Relaxed structures from a DFT study of dicobalt hexacarbonyl tert-butylacetylene adsorbed on 4H-SiC(0001), with one OH on each top Si atom

They can include metastable forms and reference structures, such as a clean host or a free molecule. Learned potentials proposed many of the starting structures, and made any amorphous part.

A slab (C100Co2H54O28Si88), relaxed in r2SCAN+rVV10 with the first 66 atoms held:
272
Lattice="14.0911 0 0 -4.026 12.7843 0 0 0 35" pbc="T T F"
H 0 0 5
H 3.02 0.581 5
H 6.039 1.162 5
H 9.059 1.743 5
H 12.078 2.324 5
H 1.007 2.905 5
H 4.026 3.486 5
H 7.046 4.067 5
H 10.065 4.649 5
H -1.006 5.23 5
H 2.013 5.811 5
H 5.033 6.392 5
H 8.052 6.973 5
H 11.072 7.554 5
H 0 8.135 5
H 3.02 8.716 5
H 6.039 9.297 5
H 9.059 9.879 5
H -2.013 10.46 5
H 1.007 11.041 5
H 4.026 11.622 5
H 7.046 12.203 5
C 0 0 6.098
C 3.019 0.581 6.098
C 6.039 1.162 6.098
C 9.059 1.743 6.098
C 12.078 2.324 6.098
C 1.006 2.906 6.098
C 4.026 3.487 6.098
C 7.045 4.068 6.098
C 10.065 4.649 6.098
C -1.006 5.23 6.098
C 2.013 5.811 6.098
C 5.032 6.392 6.098
C 8.052 6.973 6.098
C 11.072 7.554 6.098
C 0 8.136 6.098
C 3.019 8.717 6.098
C 6.039 9.298 6.098
C 9.059 9.879 6.098
C -2.013 10.46 6.098
C 1.006 11.041 6.098
C 4.026 11.622 6.098
C 7.045 12.203 6.098
Si 9.394 0 6.729
Si 12.414 0.581 6.729
Si 1.342 1.162 6.729
Si 4.362 1.743 6.729
Si 7.381 2.324 6.729
Si 10.4 2.906 6.729
Si -0.671 3.487 6.729
Si 2.349 4.068 6.729
Si 5.368 4.649 6.729
Si 8.387 5.23 6.729
Si 11.407 5.811 6.729
Si 0.336 6.392 6.729
Si 3.355 6.973 6.729
Si 6.375 7.554 6.729
Si 9.394 8.136 6.729
Si -1.677 8.717 6.729
Si 1.342 9.298 6.729
Si 4.362 9.879 6.729
Si 7.381 10.46 6.729
Si 10.4 11.041 6.729
Si -0.671 11.622 6.729
Si 2.349 12.203 6.729
C 9.395 -0.001 8.617
C 12.413 0.582 8.617
C 1.342 1.162 8.617
C 4.361 1.744 8.617
C 7.382 2.324 8.617
C 10.4 2.906 8.617
C -0.67 3.486 8.617
C 2.348 4.069 8.617
C 5.369 4.647 8.616
C 8.387 5.231 8.617
C 11.408 5.81 8.617
C 0.335 6.393 8.617
C 3.356 6.972 8.617
C 6.374 7.555 8.616
C 9.395 8.135 8.617
C -1.678 8.718 8.617
C 1.342 9.297 8.617
C 4.361 9.88 8.617
C 7.382 10.46 8.617
C 10.4 11.042 8.617
C -0.671 11.621 8.617
C 2.348 12.204 8.617
Si -0.001 0.001 9.247
Si 3.02 0.58 9.246
Si 6.038 1.163 9.245
Si 9.06 1.742 9.246
Si 12.077 2.325 9.246
Si 1.007 2.904 9.246
Si 4.025 3.487 9.246
Si 7.047 4.066 9.245
Si 10.064 4.65 9.246
Si -1.006 5.229 9.246
Si 2.012 5.812 9.246
Si 5.034 6.39 9.244
Si 8.051 6.974 9.245
Si 11.072 7.553 9.246
Si -0.001 8.136 9.245
Si 3.02 8.715 9.244
Si 6.039 9.299 9.244
Si 9.06 9.878 9.246
Si -2.014 10.461 9.246
Si 1.007 11.04 9.245
Si 4.025 11.623 9.245
Si 7.047 12.202 9.246
C -0.002 0.003 11.13
C 3.022 0.578 11.128
C 6.037 1.165 11.128
C 9.063 1.74 11.128
C 12.076 2.327 11.13
C 1.01 2.902 11.13
C 4.024 3.489 11.129
C 7.049 4.064 11.128
C 10.063 4.651 11.129
C -1.003 5.226 11.129
C 2.011 5.814 11.129
C 5.036 6.387 11.126
C 8.05 6.976 11.128
C 11.075 7.551 11.129
C -0.003 8.138 11.129
C 3.023 8.713 11.128
C 6.038 9.301 11.126
C 9.062 9.875 11.13
C -2.015 10.463 11.129
C 1.01 11.038 11.128
C 4.024 11.625 11.128
C 7.049 12.2 11.129
Si 7.714 0.585 11.763
Si 10.741 1.157 11.765
Si -0.339 1.747 11.766
Si 2.688 2.32 11.765
Si 5.7 2.91 11.764
Si 8.728 3.481 11.764
Si 11.739 4.071 11.765
Si 0.675 4.644 11.765
Si 3.687 5.234 11.763
Si 6.715 5.805 11.762
Si 9.726 6.396 11.763
Si -1.339 6.967 11.764
Si 1.673 7.558 11.763
Si 4.704 8.129 11.757
Si 7.713 8.721 11.764
Si 10.741 9.292 11.766
Si -0.339 9.883 11.763
Si 2.688 10.456 11.761
Si 5.7 11.045 11.764
Si 8.727 11.617 11.766
Si -2.352 12.207 11.765
Si 0.675 12.78 11.762
C 4.709 8.117 13.643
C 7.703 0.589 13.654
C 10.743 1.145 13.656
C -0.349 1.751 13.659
C 2.691 2.309 13.656
C 5.69 2.914 13.656
C 8.73 3.469 13.656
C 11.729 4.076 13.657
C 0.678 4.633 13.658
C 3.677 5.238 13.656
C 6.718 5.794 13.653
C 9.715 6.399 13.653
C -1.335 6.957 13.655
C 1.662 7.563 13.657
C 7.703 8.725 13.656
C 10.744 9.281 13.659
C -0.349 9.889 13.655
C 2.691 10.445 13.654
C 5.689 11.048 13.656
C 8.73 11.606 13.658
C -2.362 12.211 13.657
C 0.678 12.77 13.652
Si 3.031 8.694 14.246
Si 14.071 0.005 14.268
Si 3.025 0.56 14.267
Si 6.019 1.168 14.262
Si 9.062 1.72 14.265
Si 12.057 2.33 14.267
Si 1.011 2.883 14.268
Si 4.006 3.492 14.266
Si 7.05 4.045 14.266
Si 10.044 4.655 14.266
Si -1.003 5.208 14.266
Si 1.993 5.817 14.264
Si 5.039 6.37 14.26
Si 8.031 6.978 14.264
Si 11.075 7.529 14.266
Si -0.023 8.145 14.262
Si 6.018 9.303 14.262
Si 9.063 9.856 14.268
Si -2.033 10.467 14.267
Si 1.01 11.023 14.26
Si 4.005 11.629 14.265
Si 7.049 12.18 14.268
O 2.982 0.435 15.912
O 5.888 1.14 15.907
O 9.031 1.593 15.914
O 11.927 2.317 15.915
O 0.984 2.765 15.917
O 3.878 3.482 15.914
O 7.021 3.926 15.914
O 9.914 4.643 15.913
O -1.038 5.09 15.915
O 1.868 5.821 15.915
O 5.013 6.251 15.911
O 7.9 6.965 15.912
O 11.029 7.39 15.912
O -0.154 8.147 15.914
O 3.055 8.564 15.895
O 5.871 9.275 15.91
O 9.031 9.728 15.915
O -2.142 10.45 15.918
O 0.973 10.909 15.91
O 3.876 11.618 15.915
O 7.011 12.054 15.914
O 9.921 12.767 15.915
H 0.242 0.764 16.34
H 9.872 1.842 16.328
H 6.259 1.92 16.347
H 1.831 2.999 16.327
H 12.291 3.114 16.332
H 7.864 4.174 16.324
H 4.257 4.272 16.329
H -0.201 5.338 16.336
H 10.278 5.443 16.326
H 5.862 6.491 16.317
H 2.255 6.617 16.312
H -2.218 7.578 16.35
H 8.272 7.759 16.328
H 3.925 8.796 16.266
H 0.014 9.017 16.308
H 9.869 9.978 16.333
H 1.795 11.207 16.333
H -1.825 11.268 16.334
H 7.849 12.299 16.337
H 4.264 12.407 16.325
H 3.813 0.674 16.351
H 6.212 10.068 16.352
H 1.751 9.054 17.432
H 3.804 7.08 18.305
C 1.639 9.141 18.5
H 1.449 6.072 18.628
O -1.545 7.246 18.682
O 5.064 10.524 18.746
O -1.382 11.59 18.688
O 5.517 0.265 18.812
C -0.862 8.058 19.112
C -0.777 10.711 19.1
C 4 10.472 19.163
C 1.833 12.022 19.18
C 3.925 7.068 19.39
C 1.946 8.503 19.637
C 1.657 6.059 19.701
H 4.381 6.116 19.673
H 4.613 7.867 19.672
Co 0.158 9.334 19.733
Co 2.359 10.424 19.768
H 2.145 5.111 19.942
C 2.573 7.224 20.106
H 0.709 6.1 20.24
C -0.164 9.251 21.485
C 2.588 10.608 21.529
C 2.784 7.21 21.618
H 3.206 6.253 21.928
H 3.473 7.998 21.924
H 1.841 7.353 22.149
O -0.359 9.185 22.608
O 2.73 10.72 22.656

A slab (C100Co2H54O28Si88), relaxed in r2SCAN+rVV10 with the first 66 atoms held:
272
Lattice="14.0911 0 0 -4.026 12.7843 0 0 0 35" pbc="T T F"
H 0 0 5
H 3.02 0.581 5
H 6.039 1.162 5
H 9.059 1.743 5
H 12.078 2.324 5
H 1.007 2.905 5
H 4.026 3.486 5
H 7.046 4.067 5
H 10.065 4.649 5
H -1.006 5.23 5
H 2.013 5.811 5
H 5.033 6.392 5
H 8.052 6.973 5
H 11.072 7.554 5
H 0 8.135 5
H 3.02 8.716 5
H 6.039 9.297 5
H 9.059 9.879 5
H -2.013 10.46 5
H 1.007 11.041 5
H 4.026 11.622 5
H 7.046 12.203 5
C 0 0 6.098
C 3.019 0.581 6.098
C 6.039 1.162 6.098
C 9.059 1.743 6.098
C 12.078 2.324 6.098
C 1.006 2.906 6.098
C 4.026 3.487 6.098
C 7.045 4.068 6.098
C 10.065 4.649 6.098
C -1.006 5.23 6.098
C 2.013 5.811 6.098
C 5.032 6.392 6.098
C 8.052 6.973 6.098
C 11.072 7.554 6.098
C 0 8.136 6.098
C 3.019 8.717 6.098
C 6.039 9.298 6.098
C 9.059 9.879 6.098
C -2.013 10.46 6.098
C 1.006 11.041 6.098
C 4.026 11.622 6.098
C 7.045 12.203 6.098
Si 9.394 0 6.729
Si 12.414 0.581 6.729
Si 1.342 1.162 6.729
Si 4.362 1.743 6.729
Si 7.381 2.324 6.729
Si 10.4 2.906 6.729
Si -0.671 3.487 6.729
Si 2.349 4.068 6.729
Si 5.368 4.649 6.729
Si 8.387 5.23 6.729
Si 11.407 5.811 6.729
Si 0.336 6.392 6.729
Si 3.355 6.973 6.729
Si 6.375 7.554 6.729
Si 9.394 8.136 6.729
Si -1.677 8.717 6.729
Si 1.342 9.298 6.729
Si 4.362 9.879 6.729
Si 7.381 10.46 6.729
Si 10.4 11.041 6.729
Si -0.671 11.622 6.729
Si 2.349 12.203 6.729
C 9.395 -0.001 8.617
C 12.413 0.582 8.617
C 1.343 1.161 8.617
C 4.361 1.744 8.617
C 7.382 2.324 8.617
C 10.4 2.906 8.617
C -0.67 3.486 8.617
C 2.348 4.069 8.617
C 5.369 4.648 8.617
C 8.387 5.231 8.617
C 11.408 5.81 8.617
C 0.335 6.393 8.617
C 3.356 6.972 8.617
C 6.374 7.555 8.617
C 9.395 8.135 8.617
C -1.678 8.717 8.617
C 1.343 9.297 8.617
C 4.361 9.879 8.617
C 7.382 10.459 8.617
C 10.4 11.042 8.617
C -0.67 11.621 8.617
C 2.348 12.204 8.617
Si -0.001 0.001 9.245
Si 3.021 0.58 9.246
Si 6.038 1.163 9.246
Si 9.059 1.742 9.245
Si 12.077 2.325 9.245
Si 1.007 2.904 9.245
Si 4.025 3.487 9.245
Si 7.046 4.066 9.245
Si 10.064 4.65 9.246
Si -1.006 5.228 9.246
Si 2.012 5.812 9.246
Si 5.033 6.391 9.245
Si 8.051 6.974 9.246
Si 11.072 7.553 9.245
Si -0.001 8.136 9.246
Si 3.02 8.715 9.246
Si 6.038 9.298 9.246
Si 9.059 9.877 9.246
Si -2.014 10.461 9.245
Si 1.007 11.04 9.246
Si 4.025 11.623 9.246
Si 7.046 12.202 9.245
C -0.002 0.003 11.128
C 3.023 0.577 11.129
C 6.037 1.164 11.129
C 9.062 1.74 11.128
C 12.076 2.327 11.128
C 1.01 2.902 11.129
C 4.024 3.489 11.129
C 7.049 4.064 11.129
C 10.063 4.651 11.129
C -1.003 5.226 11.129
C 2.011 5.814 11.129
C 5.035 6.388 11.128
C 8.05 6.976 11.13
C 11.075 7.55 11.129
C -0.002 8.138 11.129
C 3.023 8.713 11.129
C 6.038 9.299 11.129
C 9.062 9.875 11.129
C -2.015 10.462 11.128
C 1.01 11.037 11.129
C 4.024 11.624 11.129
C 7.049 12.199 11.128
Si 7.713 0.585 11.764
Si 10.74 1.157 11.762
Si -0.339 1.747 11.764
Si 2.688 2.319 11.764
Si 5.7 2.909 11.764
Si 8.727 3.482 11.764
Si 11.739 4.071 11.765
Si 0.675 4.643 11.765
Si 3.687 5.233 11.764
Si 6.714 5.805 11.763
Si 9.726 6.396 11.765
Si -1.338 6.968 11.764
Si 1.674 7.558 11.764
Si 4.701 8.13 11.764
Si 7.714 8.72 11.767
Si 10.74 9.292 11.763
Si -0.339 9.882 11.764
Si 2.688 10.454 11.765
Si 5.7 11.044 11.763
Si 8.727 11.617 11.762
Si -2.352 12.206 11.763
Si 0.675 12.779 11.765
C 7.703 0.588 13.656
C 10.742 1.146 13.653
C -0.349 1.75 13.656
C 2.691 2.308 13.655
C 5.689 2.913 13.655
C 8.73 3.471 13.656
C 11.729 4.074 13.657
C 0.678 4.632 13.656
C 3.676 5.237 13.656
C 6.716 5.794 13.653
C 9.716 6.399 13.656
C -1.335 6.956 13.656
C 1.663 7.562 13.656
C 4.704 8.118 13.655
C 7.704 8.723 13.662
C 10.743 9.281 13.654
C -0.349 9.886 13.656
C 2.691 10.443 13.658
C 5.689 11.047 13.654
C 8.729 11.606 13.653
C -2.362 12.21 13.654
C 0.678 12.768 13.656
Si 14.071 0.004 14.263
Si 3.023 0.558 14.264
Si 6.018 1.168 14.266
Si 9.062 1.721 14.264
Si 12.057 2.328 14.265
Si 1.011 2.882 14.266
Si 4.005 3.492 14.265
Si 7.048 4.045 14.264
Si 10.045 4.654 14.267
Si -1.002 5.206 14.266
Si 1.992 5.816 14.265
Si 5.036 6.368 14.264
Si 8.031 6.976 14.266
Si 11.076 7.532 14.263
Si -0.021 8.141 14.265
Si 3.024 8.693 14.265
Si 6.018 9.301 14.265
Si 9.064 9.858 14.267
Si -2.034 10.465 14.263
Si 1.01 11.018 14.266
Si 4.006 11.627 14.265
Si 7.049 12.18 14.258
O 2.983 0.434 15.91
O 5.897 1.159 15.915
O 9.039 1.599 15.914
O 11.926 2.312 15.915
O 0.98 2.758 15.914
O 3.878 3.48 15.913
O 7.016 3.919 15.913
O 9.922 4.64 15.916
O -1.03 5.083 15.915
O 1.865 5.806 15.914
O 5.01 6.246 15.913
O 7.891 6.929 15.91
O 11.049 7.409 15.912
O -0.148 8.132 15.915
O 2.998 8.569 15.915
O 5.886 9.287 15.913
O 9.058 9.756 15.917
O -2.165 10.446 15.912
O 0.98 10.893 15.915
O 3.887 11.626 15.916
O 7.016 12.058 15.905
O 9.921 12.77 15.912
H 3.815 0.683 16.339
H 0.258 0.762 16.334
H 9.883 1.862 16.316
H 6.254 1.964 16.322
H 1.821 3.004 16.329
H 12.303 3.103 16.331
H 7.851 4.186 16.328
H 4.244 4.279 16.325
H -0.186 5.327 16.325
H 10.289 5.436 16.33
H 5.857 6.487 16.32
H 2.23 6.605 16.325
H -2.197 7.653 16.32
H 3.847 8.806 16.321
H 0.215 8.933 16.324
H 9.921 9.997 16.293
H 6.253 10.082 16.329
H 1.821 11.143 16.328
H -1.822 11.248 16.338
H 7.852 12.319 16.323
H 4.236 12.44 16.312
H 8.324 7.655 16.384
H 7.593 10.233 18.13
H 8.785 12.46 18.308
H 11.217 0.437 18.414
H 6.009 10.984 18.366
O 9.21 7.904 18.46
O -2.458 11.922 18.498
C 6.869 10.55 18.883
C 8.002 12.781 18.999
C 9.618 8.757 19.105
C -3.015 11.148 19.129
H 6.532 9.673 19.44
H 12.44 0.775 19.644
C 7.479 11.604 19.82
Co 10.232 9.987 20.185
H 5.552 12.493 20.228
C 8.571 10.952 20.614
C 6.398 12.097 20.794
C -2.569 9.008 20.936
O 0.864 1.202 20.99
H 10.806 0.11 21.433
C 0.422 0.234 21.403
O -1.754 8.368 21.415
H 6.037 11.284 21.428
C 8.788 9.949 21.48
H 8.285 9.152 22.005
Co 9.789 11.509 22.051
C -3.092 10.856 23.189
C 8.66 12.139 23.23
O -2.328 10.426 23.921
O 7.933 12.53 24.021
